Relaxed structures from a DFT study of these cases:
- the reaction Al* + F* + C2H6(g) → Al(C2H5)* + HF(g) at a top Al atom (originally bonded to 5 F) on amorphous AlF3
- the reaction Al(C2H5)* + 2 F* → Al vacancy + AlF2(C2H5)(g) at a top Al atom (originally bonded to 5 F) on amorphous AlF3
- the reaction Al* + 3 F* → Al vacancy + AlF3(g) at a top Al atom (originally bonded to 5 F) on amorphous AlF3
- the reaction Al* + 3 F* + C2H6(g) → Al vacancy + AlF2(C2H5)(g) + HF(g) at a top Al atom (originally bonded to 5 F) on amorphous AlF3
- gaseous AlF2(C2H5)
- the reaction Al* + F* + Zn(C2H5)2(g) → Al(C2H5)* + ZnF(C2H5)(g) at a top Al atom (originally bonded to 5 F) on amorphous AlF3
- the reaction Al* + 3 F* + Zn(C2H5)2(g) → Al vacancy + AlF2(C2H5)(g) + ZnF(C2H5)(g) at a top Al atom (originally bonded to 5 F) on amorphous AlF3
- a top Al atom (originally bonded to 5 F) carrying 1 C2H5 (the surface has 1 F fewer) on amorphous AlF3

They can include metastable forms and reference structures, such as a clean host or a free molecule. Learned potentials proposed many of the starting structures, and made any amorphous part.

A slab (Al26C2F77H5), relaxed in r2SCAN+rVV10 with the first 46 atoms held:
110
Lattice="11.8 0 0 0 11.8 0 0 0 30" pbc="T T F"
F 4.232 4.825 6
F 7.532 1.779 6.13
F 10.342 5.325 6.443
F 2.016 9.974 6.829
F 7.903 9.888 6.899
Al 4.697 4.267 7.444
F 6.122 3.341 7.53
Al 11.364 5.458 7.707
F 3.71 11.646 7.723
Al 7.35 1.844 7.753
F 1.009 4.67 7.779
F 11.747 7.155 7.963
F 8.115 0.281 8.149
F 3.412 3.431 8.271
Al 2.283 10.611 8.316
F 5.844 1.202 8.478
F 8.47 3.032 8.482
Al 7.776 10.323 8.475
F 5.192 5.487 8.572
F 8.336 5.902 8.649
F 10.634 9.55 8.709
F 6.002 10.549 8.81
F 1.229 0.101 8.916
F 10.462 4.67 9.047
F 7.917 8.578 9.028
F 1.334 9.37 9.172
Al 4.735 11.797 9.189
F 10.519 0.716 9.45
Al 11.653 8.364 9.37
F 3.644 1.397 9.634
Al 8.75 4.389 9.651
F 3.485 10.546 9.693
F 10.215 7.314 9.765
F 1.349 2.265 10.023
F 6.98 4.283 10.031
F 1.316 7.132 9.981
Al 8.42 7.184 9.966
Al 3.026 3.008 10.056
Al 0.193 0.911 10.197
F 8.186 10.702 10.195
F 4.612 3.821 10.345
F 2.213 4.594 10.252
F 6.625 6.798 10.317
F 7.722 1.379 10.414
Al 5.566 5.362 10.387
F 4.015 6.357 10.532
F 5.321 0.177 10.88
F 8.839 5.69 10.892
F 9.294 3.353 11.009
Al 2.308 6.22 11.117
F 11.463 8.988 11.113
F 0.518 11.39 11.334
Al 8.426 0.207 11.389
F 8.628 8.206 11.448
F 11.196 1.862 11.518
F 3.24 2.468 11.796
F 0.757 5.855 11.903
F 9.887 11.081 11.887
F 5.31 9.754 12.055
F 5.817 5.042 12.156
F 2.487 7.558 12.305
F 3.098 5.128 12.425
Al 11.394 10.168 12.442
F 7.106 11.57 12.494
F 8.936 1.434 12.611
Al 10.042 2.815 12.582
F 11.135 4.181 12.566
F 5.276 7.34 12.645
Al 5.286 11.47 12.6
F 3.436 11.675 12.551
F 10.228 6.654 12.766
F 7.616 6.546 12.89
F 1.352 1.74 13.044
F 1.113 9.481 13.08
Al 8.874 7.82 13.19
Al 3.155 1.523 13.321
F 4.978 1.287 13.43
Al 11.631 5.69 13.391
F 10.159 9.114 13.37
F 7.421 8.916 13.537
Al 6.077 6.051 13.646
Al 5.529 8.841 13.619
F 8.984 3.85 13.693
F 11.602 11.406 13.8
F 10.924 2.113 14.014
F 0.531 7.185 14.006
Al 2.065 8.199 14.022
F 3.768 8.867 13.967
Al 2.993 4.91 14.116
F 1.247 4.705 14.178
F 5.517 10.581 14.195
F 3.227 3.142 14.251
F 4.717 5.139 14.412
Al 0.52 1.057 14.486
F 2.392 0.712 14.734
F 7.114 5.113 14.732
F 2.812 6.564 14.671
F 10.702 5.271 14.827
F 8.914 6.973 14.82
F 5.897 7.493 14.82
Al 8.908 5.092 15.089
F 1.752 8.871 15.511
F 0.282 1.232 16.1
H 8.177 3.576 16.931
C 8.852 4.441 16.906
H 10.701 3.274 16.999
C 10.196 4.071 17.549
H 8.343 5.198 17.517
H 10.875 4.926 17.577
H 10.072 3.722 18.576
